Relaxed structures from a DFT study of the Si vacancy at the Si core of the basal 90° Shockley partial in SiC (P63mc)

They can include metastable forms and reference structures, such as a clean host or a free molecule. Learned potentials proposed many of the starting structures, and made any amorphous part.

The defect in the dipole's cell (C448Si447, charge +2), relaxed in r2SCAN:
895
Lattice="19.5527 -20.1928 -1.5565 17.7566 20.1928 1.5522 0 0 12.3107" pbc="T T T"
Si 8.974 -2.383 -0.185
C 8.889 -5.498 -0.064
C 17.547 -17.967 -0.015
Si 19.353 -17.343 -0.009
C 19.44 -15.452 -0.011
Si 15.932 -14.79 -0.012
Si 21.235 -14.827 -0.011
C 15.966 -12.904 -0.012
C 21.277 -12.925 -0.013
Si 14.208 -12.262 -0.013
Si 19.508 -12.289 -0.012
Si 24.85 -12.318 -0.019
C 14.205 -10.394 -0.014
C 19.519 -10.398 -0.011
C 24.863 -10.405 -0.014
Si 12.431 -9.779 -0.017
Si 17.742 -9.765 -0.012
Si 23.083 -9.762 -0.011
Si 28.431 -9.772 -0.016
C 12.413 -7.909 -0.02
C 17.723 -7.872 -0.01
C 23.078 -7.849 -0.008
C 28.438 -7.839 -0.01
Si 8.883 -7.345 -0.037
Si 14.174 -7.276 -0.012
Si 19.493 -7.243 -0.008
Si 24.859 -7.208 -0.008
Si 30.228 -7.215 -0.012
C 14.134 -5.401 -0.008
C 19.444 -5.352 -0.004
C 24.838 -5.291 -0.003
C 30.246 -5.288 -0.012
Si 10.645 -4.881 -0.019
Si 5.404 -4.809 -0.021
Si 15.88 -4.746 -0.004
Si 21.209 -4.712 -0.004
Si 32.065 -4.695 -0.008
Si 26.627 -4.626 0.008
C 10.654 -3.052 -0.007
C 5.482 -2.923 -0.018
C 15.784 -2.855 0.005
C 21.108 -2.815 -0.003
C 32.13 -2.781 -0.009
C 26.594 -2.681 0.031
Si 13.996 -2.252 0.006
Si 3.78 -2.238 0.011
Si 19.285 -2.203 0.002
Si 24.719 -2.144 0.012
Si 30.338 -2.134 -0.014
C 13.799 -0.365 0.031
C 19.097 -0.316 0.007
C 24.527 -0.252 0.016
C 35.969 -0.304 0.001
C 30.543 -0.229 -0.02
C 4.042 -0.346 0.072
Si 5.926 0.243 0.124
Si 12 0.229 0.074
Si 9.409 0.205 1.203
C 8.069 -3.024 1.362
C 8.97 2.095 1.414
C 20.212 -17.982 1.532
Si 22.029 -17.364 1.536
C 22.109 -15.469 1.529
C 16.792 -15.434 1.526
Si 23.914 -14.856 1.522
Si 18.577 -14.808 1.527
C 13.325 -12.874 1.525
C 18.617 -12.914 1.527
C 23.948 -12.944 1.522
Si 16.855 -12.278 1.526
Si 22.175 -12.3 1.526
C 11.55 -10.4 1.523
C 16.859 -10.397 1.526
C 22.189 -10.399 1.527
C 27.538 -10.416 1.522
Si 9.773 -9.795 1.518
Si 15.086 -9.768 1.526
Si 20.408 -9.765 1.529
Si 25.758 -9.765 1.525
C 9.766 -7.934 1.508
C 15.065 -7.888 1.525
C 20.393 -7.864 1.531
C 25.759 -7.84 1.531
Si 11.531 -7.316 1.524
Si 16.827 -7.254 1.53
Si 22.169 -7.232 1.532
Si 27.542 -7.199 1.531
C 6.253 -5.452 1.515
C 11.511 -5.457 1.53
C 16.779 -5.369 1.534
C 22.127 -5.334 1.535
C 27.542 -5.271 1.539
Si 8.027 -4.871 1.456
Si 13.245 -4.782 1.531
Si 18.534 -4.727 1.536
Si 23.9 -4.687 1.533
Si 29.35 -4.648 1.533
C 2.875 -2.869 1.542
C 13.173 -2.893 1.544
C 18.429 -2.833 1.54
C 23.81 -2.783 1.533
C 29.385 -2.72 1.533
Si 6.368 -2.356 1.527
Si 11.399 -2.308 1.528
Si 16.623 -2.217 1.546
Si 21.97 -2.187 1.535
Si 33.085 -2.181 1.532
C 21.776 -0.299 1.529
C 33.293 -0.282 1.517
Si 19.943 0.327 1.539
Si 35.126 0.339 1.534
Si 25.285 0.469 1.543
Si 29.683 0.454 1.489
C 19.761 2.217 1.544
C 30.041 2.312 1.542
Si 5.176 2.793 1.545
Si 10.758 2.755 1.517
Si 16.17 2.82 1.548
Si 21.501 2.864 1.542
Si 31.829 2.903 1.539
C 5.242 4.693 1.536
C 10.691 4.657 1.532
C 16.079 4.71 1.544
C 21.416 4.745 1.543
C 31.909 4.784 1.54
Si 7.054 5.302 1.509
Si 12.474 5.312 1.541
Si 17.847 5.354 1.543
Si 23.162 5.4 1.544
Si 28.432 5.476 1.54
C 7.075 7.224 1.527
C 12.446 7.223 1.541
C 17.804 7.249 1.543
C 23.128 7.278 1.541
C 28.429 7.333 1.537
Si 10.655 7.847 1.538
Si 16.016 7.868 1.543
Si 21.347 7.888 1.541
Si 26.654 7.928 1.539
C 10.657 9.767 1.542
C 16.007 9.764 1.544
C 21.332 9.765 1.541
C 26.645 9.784 1.533
Si 14.228 10.399 1.544
Si 19.558 10.396 1.543
Si 24.868 10.391 1.536
C 14.246 12.31 1.547
C 19.57 12.287 1.544
C 24.865 12.256 1.533
Si 16.036 12.928 1.547
Si 21.345 12.901 1.541
C 21.383 14.783 1.543
Si 27.566 -2.058 1.577
C 11.162 -0.419 1.595
C 1.324 -0.318 1.552
C 16.418 -0.331 1.563
Si 3.14 0.301 1.569
Si 14.587 0.285 1.586
C 3.34 2.192 1.552
C 14.398 2.177 1.553
C 25.006 2.302 1.56
Si 26.708 2.978 1.577
C 26.68 4.844 1.559
C 16.083 14.826 1.55
Si 17.882 15.449 1.55
C 17.983 17.348 1.557
Si 16.233 17.992 1.556
C 6.739 -0.521 1.76
C 27.764 -0.184 1.755
C 8.274 -0.524 2.471
Si 8.806 -2.354 2.906
Si 8.882 -7.331 3.043
C 8.877 -5.473 3.019
Si 10.618 -4.825 3.05
C 24.455 -0.26 3.045
C 30.633 -0.227 2.99
Si 32.48 0.378 3.046
Si 7.941 2.716 2.972
C 7.953 4.638 3.027
C 17.551 -17.965 3.062
Si 19.353 -17.341 3.068
C 19.441 -15.45 3.066
Si 15.945 -14.778 3.066
Si 21.234 -14.825 3.066
C 15.972 -12.897 3.066
C 21.276 -12.924 3.065
Si 14.209 -12.265 3.066
Si 19.508 -12.288 3.066
Si 24.852 -12.32 3.059
C 14.207 -10.398 3.065
C 19.518 -10.397 3.067
C 24.864 -10.406 3.064
Si 12.433 -9.783 3.061
Si 17.742 -9.765 3.067
Si 23.082 -9.764 3.067
Si 28.431 -9.77 3.063
C 12.42 -7.919 3.058
C 17.722 -7.873 3.069
C 23.074 -7.852 3.071
C 28.437 -7.837 3.07
Si 14.176 -7.277 3.063
Si 19.492 -7.243 3.07
Si 24.855 -7.213 3.07
Si 30.227 -7.212 3.071
C 14.138 -5.401 3.066
C 19.443 -5.352 3.074
C 24.828 -5.301 3.073
C 30.244 -5.283 3.077
Si 5.404 -4.814 3.065
Si 15.88 -4.743 3.073
Si 21.207 -4.713 3.074
Si 32.066 -4.695 3.073
Si 26.611 -4.641 3.072
C 5.488 -2.937 3.074
C 10.576 -2.932 3.058
C 15.782 -2.851 3.082
C 21.104 -2.816 3.075
C 32.133 -2.785 3.077
C 26.554 -2.711 3.075
Si 3.775 -2.247 3.081
Si 13.988 -2.245 3.088
Si 19.283 -2.202 3.078
Si 24.687 -2.154 3.067
Si 30.347 -2.12 3.066
C 13.716 -0.364 3.143
C 3.959 -0.35 3.112
C 19.092 -0.316 3.075
C 35.972 -0.303 3.074
Si 5.759 0.24 3.148
Si 0.485 0.321 3.093
Si 17.276 0.311 3.088
Si 22.588 0.358 3.062
C 6.061 2.129 3.069
C 11.671 2.119 3.088
C 17.093 2.203 3.084
C 22.392 2.241 3.081
C 32.672 2.258 3.071
Si 13.464 2.78 3.092
Si 18.846 2.841 3.08
Si 24.109 2.911 3.096
Si 34.466 2.873 3.075
Si 29.275 3.025 3.086
C 13.385 4.679 3.082
C 18.756 4.727 3.08
C 24.052 4.782 3.085
C 29.3 4.864 3.081
Si 9.76 5.274 3.066
Si 15.165 5.332 3.084
Si 20.511 5.373 3.079
Si 25.79 5.456 3.088
Si 31.069 5.451 3.078
C 9.758 7.203 3.076
C 15.127 7.236 3.082
C 20.47 7.26 3.079
C 25.775 7.317 3.079
Si 7.976 7.854 3.07
Si 13.335 7.856 3.082
Si 18.687 7.878 3.081
Si 23.997 7.911 3.078
Si 29.313 7.935 3.077
C 13.332 9.765 3.083
C 18.674 9.764 3.081
C 23.985 9.774 3.076
Si 11.552 10.412 3.082
Si 16.898 10.398 3.082
Si 22.211 10.394 3.079
C 11.564 12.34 3.086
C 16.915 12.298 3.084
C 22.215 12.273 3.079
Si 13.36 12.948 3.085
Si 18.696 12.918 3.084
Si 23.988 12.874 3.072
C 18.745 14.809 3.086
C 13.397 14.856 3.088
Si 20.532 15.429 3.084
Si 15.209 15.466 3.088
C 15.298 17.37 3.092
Si 18.897 17.978 3.096
Si 11.83 0.221 3.19
C 27.539 2.404 3.156
Si 27.717 0.592 3.385
Si 8.338 0.214 4.295
C 8.054 -3.002 4.496
Si 30.004 0.551 4.537
C 8.796 2.08 4.504
C 20.208 -17.98 4.608
Si 22.025 -17.362 4.612
C 22.108 -15.468 4.604
C 16.795 -15.434 4.605
Si 23.913 -14.854 4.598
Si 18.579 -14.808 4.607
C 13.322 -12.881 4.603
C 18.618 -12.914 4.606
C 23.948 -12.944 4.598
Si 16.855 -12.277 4.606
Si 22.175 -12.3 4.603
C 11.551 -10.4 4.6
C 16.859 -10.396 4.606
C 22.188 -10.399 4.606
C 27.537 -10.417 4.599
Si 9.774 -9.795 4.593
Si 15.086 -9.768 4.604
Si 20.408 -9.764 4.607
Si 25.758 -9.765 4.604
C 9.766 -7.936 4.581
C 15.065 -7.886 4.604
C 20.393 -7.863 4.609
C 25.758 -7.839 4.609
Si 11.53 -7.313 4.588
Si 16.827 -7.253 4.608
Si 22.169 -7.231 4.61
Si 27.54 -7.197 4.61
C 6.254 -5.458 4.597
C 11.51 -5.451 4.582
C 16.779 -5.368 4.612
C 22.128 -5.33 4.614
C 27.529 -5.259 4.619
Si 8.018 -4.862 4.556
Si 13.252 -4.792 4.605
Si 18.534 -4.726 4.614
Si 23.902 -4.684 4.615
Si 29.328 -4.626 4.61
C 2.877 -2.863 4.622
C 13.188 -2.914 4.616
C 18.43 -2.831 4.619
C 23.815 -2.776 4.618
C 29.32 -2.643 4.61
Si 11.419 -2.361 4.628
Si 6.371 -2.297 4.61
Si 16.625 -2.216 4.621
Si 21.963 -2.181 4.615
Si 33.101 -2.18 4.604
C 1.334 -0.317 4.644
C 16.434 -0.33 4.628
C 21.741 -0.295 4.598
C 33.307 -0.281 4.588
Si 14.614 0.287 4.644
Si 19.923 0.328 4.612
Si 35.129 0.339 4.608
Si 25.121 0.399 4.631
C 3.353 2.187 4.636
C 14.414 2.18 4.626
C 19.745 2.217 4.619
C 24.973 2.287 4.64
C 30.114 2.383 4.618
Si 10.689 2.682 4.601
Si 5.195 2.779 4.629
Si 16.178 2.823 4.624
Si 21.481 2.865 4.616
Si 31.885 2.944 4.617
C 10.658 4.616 4.612
C 5.249 4.683 4.616
C 16.084 4.712 4.621
C 21.408 4.748 4.617
C 31.928 4.809 4.617
C 26.663 4.858 4.636
Si 7.061 5.288 4.588
Si 12.457 5.291 4.618
Si 17.85 5.354 4.62
Si 23.148 5.416 4.614
Si 28.426 5.472 4.624
C 7.077 7.216 4.604
C 12.438 7.212 4.619
C 17.806 7.249 4.62
C 23.122 7.289 4.614
C 28.427 7.331 4.618
Si 10.653 7.847 4.615
Si 16.018 7.868 4.62
Si 21.343 7.892 4.618
Si 26.652 7.932 4.615
C 10.656 9.768 4.618
C 16.008 9.764 4.621
C 21.329 9.767 4.618
C 26.644 9.786 4.609
Si 14.229 10.401 4.62
Si 19.557 10.397 4.62
Si 24.867 10.394 4.613
C 14.247 12.311 4.622
C 19.568 12.288 4.622
C 24.866 12.261 4.61
Si 16.036 12.929 4.623
Si 21.343 12.901 4.619
C 16.084 14.827 4.625
C 21.382 14.782 4.621
Si 17.883 15.451 4.626
C 17.984 17.351 4.633
Si 16.234 17.993 4.63
Si 27.391 -2.094 4.651
C 6.589 -0.402 4.69
Si 3.165 0.297 4.669
Si 26.665 3.014 4.663
C 11.033 -0.532 4.839
C 26.923 -0.231 4.797
C 9.487 -0.552 5.513
Si 8.975 -2.383 5.97
C 17.553 -17.967 6.145
Si 19.356 -17.343 6.149
C 19.442 -15.452 6.146
Si 15.936 -14.789 6.142
Si 21.236 -14.827 6.145
C 15.966 -12.903 6.143
C 21.277 -12.925 6.143
Si 14.206 -12.266 6.141
Si 19.509 -12.289 6.144
Si 24.85 -12.318 6.136
C 14.204 -10.397 6.142
C 19.519 -10.397 6.145
C 24.863 -10.405 6.142
Si 12.431 -9.778 6.138
Si 17.743 -9.764 6.145
Si 23.082 -9.763 6.145
Si 28.432 -9.774 6.139
C 12.414 -7.908 6.135
C 17.723 -7.872 6.147
C 23.075 -7.851 6.149
C 28.44 -7.843 6.144
Si 8.882 -7.345 6.118
Si 14.174 -7.275 6.143
Si 19.492 -7.242 6.149
Si 24.856 -7.212 6.149
Si 30.231 -7.221 6.137
C 8.889 -5.498 6.091
C 14.135 -5.4 6.148
C 30.254 -5.298 6.132
Si 10.645 -4.881 6.137
Si 5.403 -4.809 6.134
Si 32.074 -4.703 6.142
C 10.655 -3.052 6.148
C 5.482 -2.923 6.137
C 32.15 -2.793 6.138
Si 30.372 -2.136 6.125
C 24.295 -0.263 6.147
C 30.661 -0.233 6.084
Si 32.503 0.376 6.126
C 11.699 2.121 6.144
Si 7.952 2.72 6.092
C 7.956 4.641 6.126
Si 9.76 5.277 6.146
Si 7.976 7.854 6.146
C 19.443 -5.35 6.153
C 24.83 -5.295 6.157
Si 15.881 -4.745 6.152
Si 21.207 -4.71 6.154
Si 26.616 -4.644 6.177
C 15.787 -2.853 6.161
C 21.103 -2.81 6.159
C 26.567 -2.701 6.221
Si 13.998 -2.252 6.162
Si 3.779 -2.237 6.167
Si 19.282 -2.199 6.16
Si 24.659 -2.137 6.181
C 13.802 -0.364 6.187
C 4.04 -0.346 6.228
C 19.093 -0.312 6.166
C 35.961 -0.302 6.154
Si 12.001 0.229 6.23
Si 0.472 0.323 6.17
Si 17.267 0.311 6.174
Si 22.523 0.355 6.153
C 6.092 2.139 6.185
C 17.089 2.202 6.167
C 22.361 2.245 6.156
C 32.687 2.257 6.15
C 27.509 2.389 6.197
Si 13.478 2.792 6.156
Si 18.844 2.84 6.163
Si 34.475 2.873 6.156
Si 24.062 2.95 6.151
Si 29.261 2.977 6.168
C 13.391 4.686 6.157
C 18.755 4.726 6.161
C 24.034 4.812 6.15
C 29.292 4.835 6.16
Si 15.169 5.335 6.159
Si 20.51 5.373 6.16
Si 31.063 5.441 6.156
Si 25.775 5.477 6.16
C 9.759 7.205 6.152
C 15.129 7.237 6.159
C 20.471 7.261 6.158
C 25.77 7.331 6.155
Si 13.337 7.855 6.156
Si 18.687 7.878 6.159
Si 23.992 7.915 6.155
Si 29.313 7.937 6.155
C 13.334 9.763 6.158
C 18.673 9.765 6.159
C 23.982 9.777 6.153
Si 11.554 10.407 6.157
Si 16.898 10.398 6.16
Si 22.209 10.396 6.157
C 11.569 12.33 6.159
C 16.914 12.298 6.162
C 22.214 12.274 6.157
Si 13.363 12.944 6.161
Si 18.696 12.919 6.161
Si 23.988 12.872 6.151
C 13.404 14.85 6.162
C 18.744 14.811 6.164
Si 20.532 15.432 6.163
Si 15.213 15.464 6.164
C 15.308 17.367 6.166
Si 18.897 17.979 6.176
Si 5.925 0.243 6.28
Si 27.196 0.58 6.449
Si 9.409 0.205 7.358
C 8.068 -3.024 7.517
Si 8.027 -4.872 7.612
Si 25.102 0.562 7.616
C 8.97 2.095 7.569
C 20.211 -17.982 7.691
Si 22.028 -17.365 7.693
C 22.109 -15.47 7.686
C 16.791 -15.436 7.681
Si 23.914 -14.856 7.678
Si 18.576 -14.809 7.683
C 13.322 -12.882 7.679
C 18.616 -12.915 7.682
C 23.948 -12.945 7.677
Si 16.854 -12.28 7.681
Si 22.175 -12.3 7.682
C 11.551 -10.399 7.677
C 16.858 -10.398 7.682
C 22.189 -10.399 7.684
C 27.538 -10.417 7.677
Si 9.773 -9.795 7.675
Si 15.086 -9.769 7.68
Si 20.408 -9.764 7.685
Si 25.759 -9.766 7.681
C 9.766 -7.934 7.664
C 15.066 -7.888 7.681
C 20.393 -7.863 7.687
C 25.761 -7.841 7.686
Si 11.531 -7.316 7.68
Si 16.828 -7.253 7.685
Si 22.169 -7.23 7.688
Si 27.547 -7.207 7.687
C 6.253 -5.452 7.671
C 11.511 -5.457 7.685
C 16.78 -5.368 7.69
C 22.126 -5.331 7.693
C 27.556 -5.282 7.693
Si 13.245 -4.782 7.686
Si 18.534 -4.725 7.693
Si 23.898 -4.683 7.697
Si 29.38 -4.681 7.686
C 2.873 -2.869 7.697
C 13.174 -2.892 7.7
C 18.43 -2.83 7.7
C 23.799 -2.779 7.709
C 29.449 -2.774 7.683
Si 6.367 -2.356 7.682
Si 11.4 -2.308 7.683
Si 16.624 -2.216 7.704
Si 21.96 -2.178 7.704
Si 33.094 -2.185 7.686
Si 27.659 -2.135 7.71
C 1.318 -0.317 7.708
C 16.422 -0.33 7.723
C 21.748 -0.291 7.715
C 28.216 -0.267 7.693
C 33.291 -0.283 7.687
Si 3.137 0.302 7.724
Si 14.589 0.286 7.744
Si 19.931 0.329 7.712
Si 35.127 0.339 7.696
Si 29.938 0.407 7.653
C 3.339 2.192 7.707
C 14.399 2.177 7.709
C 19.748 2.218 7.705
C 30.083 2.288 7.687
C 24.913 2.406 7.697
Si 5.175 2.793 7.701
Si 10.759 2.755 7.672
Si 16.172 2.82 7.706
Si 21.484 2.867 7.703
Si 31.856 2.906 7.689
Si 26.638 3.059 7.692
C 5.242 4.693 7.692
C 10.692 4.657 7.687
C 16.081 4.71 7.7
C 21.409 4.748 7.701
C 31.915 4.783 7.692
C 26.66 4.888 7.7
Si 7.053 5.302 7.664
Si 12.475 5.311 7.696
Si 17.849 5.353 7.7
Si 23.15 5.414 7.702
Si 28.425 5.48 7.691
C 7.074 7.224 7.682
C 12.447 7.223 7.697
C 17.806 7.248 7.699
C 23.124 7.289 7.697
C 28.428 7.335 7.693
Si 10.656 7.846 7.693
Si 16.017 7.867 7.699
Si 21.344 7.891 7.698
Si 26.651 7.935 7.694
C 10.658 9.766 7.696
C 16.008 9.764 7.699
C 21.329 9.767 7.696
C 26.645 9.789 7.688
Si 14.229 10.398 7.698
Si 19.557 10.398 7.698
Si 24.865 10.392 7.692
C 14.246 12.309 7.7
C 19.568 12.289 7.7
C 24.865 12.257 7.689
Si 16.036 12.928 7.701
Si 21.344 12.902 7.697
C 16.084 14.826 7.703
C 21.383 14.784 7.698
Si 17.882 15.45 7.704
C 17.982 17.349 7.711
Si 16.233 17.992 7.708
C 11.162 -0.419 7.75
C 6.739 -0.521 7.915
C 8.274 -0.524 8.626
Si 8.806 -2.354 9.061
Si 27.544 0.581 9.145
Si 7.941 2.716 9.128
C 17.545 -17.967 9.224
Si 19.35 -17.342 9.226
C 19.438 -15.452 9.223
Si 15.937 -14.786 9.219
Si 21.233 -14.826 9.222
C 15.968 -12.903 9.22
C 21.276 -12.924 9.221
Si 14.208 -12.267 9.219
Si 19.507 -12.289 9.222
Si 24.852 -12.32 9.214
C 14.206 -10.399 9.218
C 19.518 -10.398 9.223
C 24.865 -10.407 9.22
Si 12.433 -9.784 9.216
Si 17.742 -9.765 9.222
Si 23.084 -9.763 9.222
Si 28.432 -9.773 9.219
C 12.42 -7.919 9.213
C 17.722 -7.873 9.224
C 23.078 -7.85 9.225
C 28.44 -7.843 9.226
Si 8.882 -7.332 9.199
Si 14.176 -7.277 9.218
Si 19.492 -7.242 9.226
Si 24.859 -7.211 9.226
Si 30.232 -7.223 9.229
C 8.877 -5.474 9.174
C 14.138 -5.402 9.221
C 19.443 -5.351 9.231
C 24.838 -5.295 9.228
C 30.257 -5.304 9.236
Si 5.404 -4.815 9.22
Si 10.618 -4.825 9.205
Si 15.879 -4.743 9.229
Si 21.208 -4.71 9.233
Si 32.075 -4.706 9.228
Si 26.627 -4.64 9.222
C 5.487 -2.937 9.229
C 10.575 -2.932 9.213
C 15.781 -2.851 9.238
C 21.105 -2.813 9.242
C 32.155 -2.796 9.233
C 26.6 -2.698 9.21
Si 3.775 -2.247 9.237
Si 13.988 -2.245 9.244
Si 19.284 -2.201 9.242
Si 24.717 -2.124 9.215
Si 30.379 -2.149 9.235
C 35.965 -0.303 9.24
C 24.499 -0.227 9.232
C 30.654 -0.242 9.237
Si 22.617 0.364 9.241
Si 32.495 0.374 9.241
C 6.061 2.129 9.224
C 11.672 2.12 9.244
C 17.095 2.203 9.245
C 22.383 2.246 9.245
C 32.675 2.254 9.232
C 27.504 2.397 9.201
Si 13.465 2.78 9.248
Si 18.849 2.841 9.244
Si 34.468 2.872 9.234
Si 29.265 2.992 9.205
C 7.952 4.638 9.182
C 13.385 4.679 9.238
C 18.757 4.727 9.241
C 29.292 4.84 9.224
Si 9.76 5.274 9.221
Si 15.165 5.332 9.24
Si 20.513 5.373 9.241
Si 31.064 5.44 9.228
Si 25.781 5.475 9.242
C 9.758 7.203 9.231
C 15.127 7.236 9.238
C 20.472 7.261 9.238
C 25.772 7.33 9.235
Si 7.977 7.854 9.225
Si 13.336 7.855 9.238
Si 18.688 7.878 9.238
Si 23.994 7.914 9.237
Si 29.313 7.937 9.231
C 13.333 9.764 9.238
C 18.673 9.765 9.237
C 23.983 9.776 9.233
Si 11.553 10.409 9.236
Si 16.898 10.398 9.238
Si 22.209 10.396 9.235
C 11.566 12.335 9.238
C 16.914 12.298 9.24
C 22.214 12.274 9.235
Si 13.362 12.944 9.239
Si 18.695 12.919 9.239
Si 23.988 12.874 9.228
C 13.401 14.849 9.241
C 18.744 14.81 9.242
Si 20.531 15.429 9.24
Si 15.212 15.464 9.243
C 15.304 17.368 9.246
C 13.715 -0.364 9.299
C 3.958 -0.35 9.267
C 19.099 -0.315 9.251
Si 5.758 0.24 9.303
Si 11.83 0.221 9.345
Si 0.482 0.321 9.253
Si 17.279 0.312 9.254
Si 24.084 2.944 9.255
C 24.042 4.809 9.251
Si 18.895 17.979 9.251
Si 8.338 0.214 10.45
Si 9.774 -9.797 10.75
C 9.767 -7.937 10.737
Si 11.53 -7.314 10.743
C 11.509 -5.452 10.737
Si 8.018 -4.862 10.711
C 8.054 -3.002 10.651
C 27.199 -0.199 10.669
C 8.796 2.08 10.659
Si 7.061 5.288 10.744
C 20.209 -17.981 10.764
Si 22.025 -17.362 10.767
C 22.108 -15.468 10.76
C 16.786 -15.437 10.76
Si 23.913 -14.854 10.753
Si 18.574 -14.81 10.761
C 13.326 -12.877 10.758
C 18.615 -12.916 10.761
C 23.948 -12.944 10.753
Si 16.853 -12.28 10.76
Si 22.175 -12.3 10.758
C 11.551 -10.401 10.755
C 16.858 -10.398 10.761
C 22.189 -10.398 10.761
C 27.538 -10.417 10.755
Si 15.085 -9.768 10.758
Si 20.409 -9.763 10.762
Si 25.759 -9.765 10.759
C 15.064 -7.887 10.759
C 20.396 -7.861 10.764
C 25.76 -7.84 10.764
Si 16.827 -7.253 10.763
Si 22.173 -7.228 10.765
Si 27.542 -7.197 10.764
C 6.254 -5.458 10.752
C 16.778 -5.369 10.767
C 22.135 -5.327 10.768
C 27.537 -5.262 10.77
Si 13.251 -4.793 10.76
Si 18.533 -4.727 10.77
Si 23.913 -4.675 10.768
Si 29.338 -4.637 10.763
C 2.877 -2.864 10.778
C 13.187 -2.914 10.771
C 18.427 -2.834 10.776
C 23.841 -2.763 10.769
C 29.348 -2.676 10.76
Si 11.418 -2.361 10.783
Si 6.371 -2.297 10.765
Si 16.624 -2.217 10.778
Si 21.986 -2.182 10.774
Si 33.098 -2.182 10.771
Si 27.469 -2.062 10.776
C 6.589 -0.402 10.845
C 1.335 -0.318 10.8
C 16.431 -0.331 10.787
C 21.8 -0.295 10.783
C 33.296 -0.282 10.779
Si 3.166 0.297 10.824
Si 14.612 0.287 10.8
Si 19.951 0.328 10.785
Si 35.123 0.337 10.78
Si 25.346 0.436 10.802
Si 29.915 0.518 10.751
C 3.354 2.186 10.791
C 14.414 2.18 10.782
C 19.759 2.217 10.784
C 24.999 2.295 10.771
C 30.066 2.344 10.759
Si 10.689 2.682 10.756
Si 5.195 2.779 10.785
Si 16.178 2.823 10.781
Si 21.497 2.863 10.785
Si 31.858 2.924 10.765
Si 26.683 2.997 10.773
C 10.658 4.616 10.767
C 5.249 4.683 10.772
C 16.084 4.712 10.778
C 21.414 4.746 10.782
C 31.915 4.793 10.769
C 26.674 4.856 10.767
Si 12.457 5.291 10.773
Si 17.85 5.355 10.778
Si 23.156 5.413 10.786
Si 28.43 5.471 10.77
C 7.077 7.216 10.76
C 12.438 7.212 10.774
C 17.806 7.25 10.776
C 23.125 7.287 10.779
C 28.43 7.33 10.768
Si 10.654 7.847 10.771
Si 16.018 7.868 10.776
Si 21.345 7.891 10.777
Si 26.654 7.929 10.773
C 10.658 9.767 10.774
C 16.008 9.764 10.777
C 21.33 9.767 10.774
C 26.645 9.784 10.767
Si 14.229 10.4 10.777
Si 19.557 10.397 10.776
Si 24.868 10.393 10.77
C 14.246 12.311 10.779
C 19.568 12.287 10.777
C 24.866 12.261 10.766
Si 16.036 12.929 10.779
Si 21.343 12.901 10.775
C 16.083 14.827 10.782
C 21.382 14.781 10.777
Si 17.882 15.451 10.783
C 17.983 17.351 10.79
Si 16.232 17.992 10.789
C 11.032 -0.532 10.994
C 9.486 -0.552 11.668
Si 7.952 2.72 12.247
Si 0.476 0.322 12.326
Si 17.269 0.31 12.327
Si 22.634 0.36 12.32
Si 32.448 0.376 12.305
C 6.093 2.139 12.34
C 11.698 2.121 12.299
C 17.093 2.202 12.322
C 22.41 2.241 12.32
C 32.654 2.254 12.308
C 27.528 2.539 12.321
Si 13.476 2.792 12.311
Si 18.848 2.839 12.32
Si 24.129 2.911 12.314
Si 34.457 2.87 12.313
Si 29.269 3 12.316
C 7.956 4.641 12.282
C 13.39 4.686 12.313
C 18.756 4.726 12.317
C 24.06 4.782 12.318
C 29.303 4.858 12.309
Si 9.76 5.277 12.301
Si 15.167 5.336 12.314
Si 20.512 5.372 12.317
Si 25.8 5.447 12.32
Si 31.069 5.447 12.311
C 9.759 7.205 12.308
C 15.128 7.238 12.314
C 20.471 7.259 12.315
C 25.779 7.311 12.313
Si 7.977 7.854 12.302
Si 13.336 7.855 12.312
Si 18.687 7.877 12.315
Si 24 7.908 12.314
Si 29.314 7.934 12.309
C 13.334 9.763 12.314
C 18.674 9.764 12.315
C 23.986 9.772 12.31
Si 11.554 10.407 12.315
Si 16.898 10.398 12.316
Si 22.212 10.393 12.312
C 11.569 12.329 12.321
C 16.914 12.299 12.318
C 22.216 12.272 12.312
Si 13.363 12.944 12.32
Si 18.696 12.919 12.317
Si 23.989 12.871 12.307
C 18.744 14.811 12.32
C 13.403 14.851 12.324
Si 20.532 15.431 12.319
Si 15.212 15.464 12.323
C 15.306 17.368 12.328
Si 18.898 17.979 12.332
